Relaxed structures: Zn0.375Cd0.625Se/Zn0.375Mg0.625Se on InP(001)

Each layer is strained to the substrate's lattice, and an alloy is one quasirandom cell.

A superlattice of the two layers (Cd15Mg15Se48Zn18), relaxed in r2SCAN:
96
Lattice="8.3226 0 0 0 8.3226 0 0 0 35.2865" pbc="T T T"
Cd 4.16 0.074 0.835
Zn 8.321 0.091 0.782
Cd 4.16 4.067 0.794
Cd 8.322 4.088 0.81
Se 1.95 0.146 2.281
Se 6.37 0.146 2.281
Se 2.084 4.037 2.415
Se 6.236 4.037 2.415
Zn 2.039 2.049 3.841
Zn 6.28 2.049 3.841
Cd 2.03 6.294 3.772
Cd 6.288 6.294 3.771
Se 4.16 1.958 5.144
Se 8.321 2.083 5.272
Se 4.159 6.348 5.304
Se 8.32 6.237 5.432
Zn 4.159 0.032 6.675
Zn 8.32 0.033 6.682
Cd 4.159 4.108 6.697
Zn 8.32 4.124 6.709
Se 2.078 0.016 8.023
Se 6.239 0.016 8.023
Se 1.96 4.159 8.165
Se 6.358 4.159 8.165
Cd 2.03 2.035 9.71
Cd 6.289 2.035 9.71
Cd 2.031 6.301 9.714
Cd 6.288 6.301 9.715
Se 4.159 2.085 11.238
Se 4.16 6.234 11.277
Se 8.321 1.957 11.381
Se 8.321 6.378 11.42
Cd 8.322 4.148 12.843
Cd 4.16 0.02 12.859
Zn 8.321 0.032 12.892
Cd 4.16 4.135 12.879
Se 1.978 0.09 14.353
Se 6.342 0.09 14.353
Se 2.066 4.072 14.474
Se 6.255 4.072 14.474
Zn 2.049 2.044 15.85
Zn 6.274 2.044 15.85
Cd 2.046 6.283 15.914
Cd 6.276 6.283 15.914
Se 4.161 2.046 17.17
Se 0 2.014 17.264
Se 4.161 6.244 17.479
Se 0 6.294 17.565
Zn 0.001 0.088 18.815
Mg 4.162 0.081 18.805
Mg 0.001 4.063 18.826
Mg 4.162 4.052 18.778
Se 2.019 0.087 20.225
Se 6.305 0.087 20.226
Se 2.092 4.07 20.286
Se 6.233 4.07 20.286
Mg 2.058 6.258 21.638
Mg 6.269 6.258 21.638
Zn 2.058 2.054 21.696
Zn 6.267 2.054 21.696
Se 4.163 2.016 23.022
Se 0.002 2.075 23.091
Se 0.002 6.233 23.145
Se 4.163 6.299 23.069
Zn 4.167 0.01 24.444
Zn 0.006 0.006 24.466
Zn 0.003 4.141 24.476
Mg 4.164 4.151 24.459
Se 2.09 0.001 25.811
Se 6.242 0.001 25.811
Se 2.025 4.156 25.88
Se 6.303 4.156 25.879
Mg 2.063 2.056 27.327
Mg 6.263 2.056 27.326
Mg 2.061 6.262 27.335
Mg 6.265 6.262 27.334
Se 0.001 2.018 28.835
Se 4.163 2.092 28.778
Se 4.163 6.227 28.803
Se 0.001 6.303 28.864
Mg 4.162 0.014 30.249
Zn 0.001 0.019 30.27
Mg 0.001 4.143 30.269
Mg 4.162 4.142 30.302
Se 2.025 0.03 31.68
Se 6.299 0.03 31.68
Se 2.06 4.129 31.773
Se 6.263 4.129 31.773
Zn 2.048 2.048 33.092
Zn 6.275 2.048 33.092
Mg 2.041 6.271 33.195
Mg 6.28 6.271 33.195
Se 4.161 2.053 34.382
Se 0 1.986 34.496
Se 4.161 6.247 34.6
Se -0.001 6.352 34.724
